Relaxed structures from a DFT study of CH3N(C)CH2CN(CH)CH3 adsorbed on Ni(111)

They can include metastable forms and reference structures, such as a clean host or a free molecule. Learned potentials proposed many of the starting structures, and made any amorphous part.

A slab (C6H9N2Ni64, net moment 36.6 μB), relaxed in rev-vdW-DF2 with the first 32 atoms held:
81
Lattice="9.8909 0 0 -4.9455 8.5658 0 0 0 22.5" pbc="T T F"
Ni 0 0 6
Ni 2.473 0 6
Ni 4.946 0 6
Ni 7.418 0 6
Ni -1.236 2.141 6
Ni 1.236 2.141 6
Ni 3.709 2.141 6
Ni 6.182 2.141 6
Ni -2.473 4.283 6
Ni 0 4.283 6
Ni 2.473 4.283 6
Ni 4.946 4.283 6
Ni -3.709 6.424 6
Ni -1.236 6.424 6
Ni 1.236 6.424 6
Ni 3.709 6.424 6
Ni 0 1.428 8.019
Ni 2.473 1.428 8.019
Ni 4.946 1.428 8.019
Ni 7.418 1.428 8.019
Ni -1.236 3.569 8.019
Ni 1.236 3.569 8.019
Ni 3.709 3.569 8.019
Ni 6.182 3.569 8.019
Ni -2.473 5.71 8.019
Ni 0 5.71 8.019
Ni 2.473 5.71 8.019
Ni 4.946 5.71 8.019
Ni -3.709 7.852 8.019
Ni -1.236 7.852 8.019
Ni 1.236 7.852 8.019
Ni 3.709 7.852 8.019
Ni 1.245 0.709 10.019
Ni 3.712 0.717 10.017
Ni 6.186 0.714 10.021
Ni 8.672 0.712 10.018
Ni 7.419 2.841 10.044
Ni 0.014 2.853 10.028
Ni 2.493 2.865 10.021
Ni -1.232 4.985 10.04
Ni 1.242 4.994 10.038
Ni 3.721 5.005 10.048
Ni -2.471 7.127 10.03
Ni 0.015 7.128 10.033
Ni 2.482 7.14 10.019
Ni 4.939 7.12 10.048
Ni 4.968 2.854 10.059
Ni 6.198 4.982 10.055
Ni -1.105 2.13 12.032
Ni 1.308 2.125 12.016
Ni 3.709 2.143 12.035
Ni 2.482 4.261 12.031
Ni 4.938 4.291 12.045
Ni -1.235 6.432 12.023
Ni 6.19 6.404 12.039
Ni -4.866 8.548 12.004
Ni -2.46 8.551 12.032
Ni -0.054 8.559 11.99
Ni 7.444 0.094 12.071
Ni 6.125 2.11 12.143
Ni 0.023 4.284 12.074
Ni 7.403 4.266 12.125
Ni 1.234 6.421 12.083
Ni 3.704 6.442 12.179
C 2.429 7.252 13.269
C -1.51 3.445 13.49
C 7.066 1.355 13.621
N 8.082 2.216 14.12
H -0.855 4.038 14.159
H 5.43 0.277 14.503
N 2.195 7.612 14.56
C 6.522 0.386 14.681
H 0.028 2.24 15.13
H 9.008 0.719 15.292
C -0.973 1.813 15.268
H 2.323 5.675 15.319
H 0.698 6.419 15.475
C 1.787 6.607 15.536
H 6.66 0.752 15.713
H 8.485 2.181 16.211
H 2.039 6.952 16.55

A slab (C6H9N2Ni64, net moment 36.4 μB), relaxed in rev-vdW-DF2 with the first 32 atoms held:
81
Lattice="9.8909 0 0 -4.9455 8.5658 0 0 0 22.5" pbc="T T F"
Ni 0 0 6
Ni 2.473 0 6
Ni 4.946 0 6
Ni 7.418 0 6
Ni -1.236 2.141 6
Ni 1.236 2.141 6
Ni 3.709 2.141 6
Ni 6.182 2.141 6
Ni -2.473 4.283 6
Ni 0 4.283 6
Ni 2.473 4.283 6
Ni 4.946 4.283 6
Ni -3.709 6.424 6
Ni -1.236 6.424 6
Ni 1.236 6.424 6
Ni 3.709 6.424 6
Ni 0 1.428 8.019
Ni 2.473 1.428 8.019
Ni 4.946 1.428 8.019
Ni 7.418 1.428 8.019
Ni -1.236 3.569 8.019
Ni 1.236 3.569 8.019
Ni 3.709 3.569 8.019
Ni 6.182 3.569 8.019
Ni -2.473 5.71 8.019
Ni 0 5.71 8.019
Ni 2.473 5.71 8.019
Ni 4.946 5.71 8.019
Ni -3.709 7.852 8.019
Ni -1.236 7.852 8.019
Ni 1.236 7.852 8.019
Ni 3.709 7.852 8.019
Ni 1.247 0.712 10.033
Ni 3.726 0.699 10.048
Ni 6.194 0.702 10.029
Ni 8.662 0.715 10.045
Ni 2.476 2.845 10.024
Ni 4.95 2.847 10.024
Ni 7.429 2.844 10.015
Ni -1.222 4.997 10.038
Ni 3.713 4.992 10.021
Ni 6.188 4.998 10.014
Ni 0.009 7.131 10.038
Ni 2.485 7.131 10.028
Ni 4.965 7.142 10.019
Ni 0.006 2.865 10.054
Ni 1.236 4.989 10.053
Ni -2.446 7.129 10.054
Ni 2.47 0 12.037
Ni 1.262 2.138 12.036
Ni 3.712 2.134 12.032
Ni 6.159 2.144 12.007
Ni 2.522 4.241 12.015
Ni 4.957 4.274 12.022
Ni 7.39 4.261 12.021
Ni -3.69 6.417 12.026
Ni 1.361 6.384 12.038
Ni 3.791 6.4 12.011
Ni -4.93 8.555 12.029
Ni 4.938 0.021 12.109
Ni 8.655 2.093 12.112
Ni -1.243 6.44 12.142
Ni 2.495 8.543 12.078
Ni 0.012 4.35 12.248
C -1.3 3.479 13.266
C 1.074 7.888 13.452
C -0.272 5.815 13.654
N 0.833 6.637 14.062
H 1.745 8.484 14.11
N -1.493 3.873 14.537
C -0.967 5.187 14.869
H 2.749 6.62 14.911
H 7.212 2.245 15.051
H 1.829 5.115 15.136
C 1.754 6.21 15.134
H -1.8 5.848 15.184
C 7.421 3.256 15.42
H 6.48 3.834 15.424
H -0.287 5.088 15.734
H 1.412 6.575 16.116
H 7.822 3.202 16.444

A slab (C6H9N2Ni64, net moment 36.4 μB), relaxed in rev-vdW-DF2 with the first 32 atoms held:
81
Lattice="9.8909 0 0 -4.9455 8.5658 0 0 0 22.5" pbc="T T F"
Ni 0 0 6
Ni 2.473 0 6
Ni 4.946 0 6
Ni 7.418 0 6
Ni -1.236 2.141 6
Ni 1.236 2.141 6
Ni 3.709 2.141 6
Ni 6.182 2.141 6
Ni -2.473 4.283 6
Ni 0 4.283 6
Ni 2.473 4.283 6
Ni 4.946 4.283 6
Ni -3.709 6.424 6
Ni -1.236 6.424 6
Ni 1.236 6.424 6
Ni 3.709 6.424 6
Ni 0 1.428 8.019
Ni 2.473 1.428 8.019
Ni 4.946 1.428 8.019
Ni 7.418 1.428 8.019
Ni -1.236 3.569 8.019
Ni 1.236 3.569 8.019
Ni 3.709 3.569 8.019
Ni 6.182 3.569 8.019
Ni -2.473 5.71 8.019
Ni 0 5.71 8.019
Ni 2.473 5.71 8.019
Ni 4.946 5.71 8.019
Ni -3.709 7.852 8.019
Ni -1.236 7.852 8.019
Ni 1.236 7.852 8.019
Ni 3.709 7.852 8.019
Ni 1.238 0.719 10.031
Ni 3.711 0.72 10.015
Ni 6.195 0.716 10.04
Ni 8.659 0.714 10.038
Ni 2.482 2.85 10.047
Ni 0.006 2.858 10.026
Ni -1.234 4.991 10.021
Ni 1.256 5.002 10.019
Ni 3.719 4.996 10.033
Ni 6.18 4.994 10.025
Ni -2.47 7.137 10.024
Ni 0.01 7.134 10.013
Ni 4.949 7.15 10.048
Ni 4.964 2.845 10.052
Ni 7.417 2.846 10.052
Ni 2.485 7.157 10.053
Ni -1.195 2.248 12.035
Ni -2.474 4.327 12.016
Ni 0.028 4.348 12.009
Ni 2.479 4.288 12.028
Ni 4.964 4.293 12.034
Ni -3.702 6.416 12.034
Ni -1.228 6.423 12.022
Ni 1.25 6.43 12.025
Ni 3.718 6.408 12.037
Ni -2.47 8.529 12.006
Ni -0.025 8.534 12.023
Ni 1.242 2.157 12.078
Ni 3.681 2.153 12.107
Ni -4.923 8.53 12.11
Ni 2.494 8.535 12.143
Ni 6.259 2.103 12.249
C 4.846 1.406 13.265
C -0.046 1.255 13.447
C 7.38 1.122 13.654
H 0.813 1.544 14.094
N 8.647 1.658 14.072
N 5.088 1.032 14.534
C 6.488 0.827 14.867
H -0.298 3.323 14.923
H 3.086 0.832 15.054
C -1.152 2.669 15.144
H 7.829 3.284 15.143
H 1.696 8.338 15.176
C 4.065 0.495 15.415
H -0.86 7.956 15.409
H 6.743 1.46 15.735
H -1.012 2.19 16.126
H 4.225 0.858 16.443

A slab (C6H9N2Ni64, net moment 36.3 μB), relaxed in rev-vdW-DF2 with the first 32 atoms held:
81
Lattice="9.8909 0 0 -4.9455 8.5658 0 0 0 22.5" pbc="T T F"
Ni 0 0 6
Ni 2.473 0 6
Ni 4.946 0 6
Ni 7.418 0 6
Ni -1.236 2.141 6
Ni 1.236 2.141 6
Ni 3.709 2.141 6
Ni 6.182 2.141 6
Ni -2.473 4.283 6
Ni 0 4.283 6
Ni 2.473 4.283 6
Ni 4.946 4.283 6
Ni -3.709 6.424 6
Ni -1.236 6.424 6
Ni 1.236 6.424 6
Ni 3.709 6.424 6
Ni 0 1.428 8.019
Ni 2.473 1.428 8.019
Ni 4.946 1.428 8.019
Ni 7.418 1.428 8.019
Ni -1.236 3.569 8.019
Ni 1.236 3.569 8.019
Ni 3.709 3.569 8.019
Ni 6.182 3.569 8.019
Ni -2.473 5.71 8.019
Ni 0 5.71 8.019
Ni 2.473 5.71 8.019
Ni 4.946 5.71 8.019
Ni -3.709 7.852 8.019
Ni -1.236 7.852 8.019
Ni 1.236 7.852 8.019
Ni 3.709 7.852 8.019
Ni 6.188 0.703 10.023
Ni 8.669 0.702 10.033
Ni 0.014 2.849 10.034
Ni 4.945 2.837 10.01
Ni 7.429 2.848 10.026
Ni -1.225 4.999 10.025
Ni 1.25 4.99 10.022
Ni 3.72 4.982 10.036
Ni 6.192 4.998 10.017
Ni -2.469 7.15 10.026
Ni 0.002 7.144 10.012
Ni 2.487 7.125 10.023
Ni 1.227 0.706 10.065
Ni 3.705 0.733 10.053
Ni 2.477 2.863 10.075
Ni 4.946 7.128 10.057
Ni 2.48 0.011 12.043
Ni 6.231 2.095 12.012
Ni -1.214 2.15 12.031
Ni 5.061 4.207 12.01
Ni -2.424 4.279 12.02
Ni -0.005 4.273 12.03
Ni -3.649 6.402 12.015
Ni -1.234 6.432 12.027
Ni 1.171 6.424 11.982
Ni 0.002 8.563 12.017
Ni 1.231 2.126 12.056
Ni 2.412 4.321 12.141
Ni 3.744 6.312 12.145
Ni 2.488 8.557 12.053
Ni 3.712 2.177 12.177
Ni 4.943 8.539 12.207
C 3.651 7.766 13.296
C 4.522 3.21 13.579
C 3.144 5.183 13.71
H 5.154 2.58 14.225
N 3.989 4.262 14.335
H 1.486 6.423 14.322
N 3.3 7.471 14.581
C 2.528 6.212 14.66
H 6.801 0.268 15.332
H 8.498 0.845 15.305
C 2.911 8.541 15.495
C 4.479 4.458 15.707
H 2.475 5.883 15.71
H 5.367 3.833 15.847
H 4.761 5.509 15.858
H 3.718 4.166 16.447
H 3.039 8.205 16.535

A slab (C6H9N2Ni64, net moment 36.6 μB), relaxed in rev-vdW-DF2 with the first 32 atoms held:
81
Lattice="9.8909 0 0 -4.9455 8.5658 0 0 0 22.5" pbc="T T F"
Ni 0 0 6
Ni 2.473 0 6
Ni 4.946 0 6
Ni 7.418 0 6
Ni -1.236 2.141 6
Ni 1.236 2.141 6
Ni 3.709 2.141 6
Ni 6.182 2.141 6
Ni -2.473 4.283 6
Ni 0 4.283 6
Ni 2.473 4.283 6
Ni 4.946 4.283 6
Ni -3.709 6.424 6
Ni -1.236 6.424 6
Ni 1.236 6.424 6
Ni 3.709 6.424 6
Ni 0 1.428 8.019
Ni 2.473 1.428 8.019
Ni 4.946 1.428 8.019
Ni 7.418 1.428 8.019
Ni -1.236 3.569 8.019
Ni 1.236 3.569 8.019
Ni 3.709 3.569 8.019
Ni 6.182 3.569 8.019
Ni -2.473 5.71 8.019
Ni 0 5.71 8.019
Ni 2.473 5.71 8.019
Ni 4.946 5.71 8.019
Ni -3.709 7.852 8.019
Ni -1.236 7.852 8.019
Ni 1.236 7.852 8.019
Ni 3.709 7.852 8.019
Ni 1.238 0.704 10.034
Ni 6.187 0.712 10.046
Ni 0.012 2.846 10.021
Ni 2.488 2.842 10.033
Ni 4.949 2.85 10.022
Ni 7.429 2.852 10.027
Ni -1.218 5.005 10.018
Ni 1.251 4.991 10.005
Ni 3.719 4.993 10.04
Ni 6.185 4.992 10.036
Ni -2.467 7.138 10.032
Ni 2.48 7.144 10.02
Ni 4.943 7.132 10.042
Ni 0.009 7.157 10.031
Ni 3.719 0.709 10.055
Ni 8.639 0.697 10.065
Ni 0.018 0.003 12.04
Ni 1.242 2.131 12.032
Ni -1.185 2.15 12.021
Ni 6.268 2.219 12.036
Ni -2.414 4.326 12.013
Ni 0.01 4.27 12.018
Ni 2.46 4.251 12
Ni -3.69 6.419 12.036
Ni -1.226 6.428 12.027
Ni 1.222 6.372 12.005
Ni -2.476 8.551 12.038
Ni 4.928 0.002 12.142
Ni 3.688 2.129 12.117
Ni 4.972 4.278 12.085
Ni 3.755 6.396 12.101
Ni 7.369 0.033 12.253
C 2.507 7.01 13.249
C 4.841 2.706 13.459
C 5.962 0.503 13.658
N 5.795 1.869 14.077
H 4.652 3.582 14.118
N 2.052 7.017 14.515
H 6.754 3.519 14.941
C 1.204 8.144 14.866
H 2.81 5.139 14.985
H 7.616 1.977 15.14
C 6.624 2.449 15.151
H 0.212 7.77 15.192
H 1.078 5.352 15.378
C 2.067 5.845 15.375
H 6.599 0.103 15.728
H 6.146 2.317 16.134
H 2.334 6.135 16.403
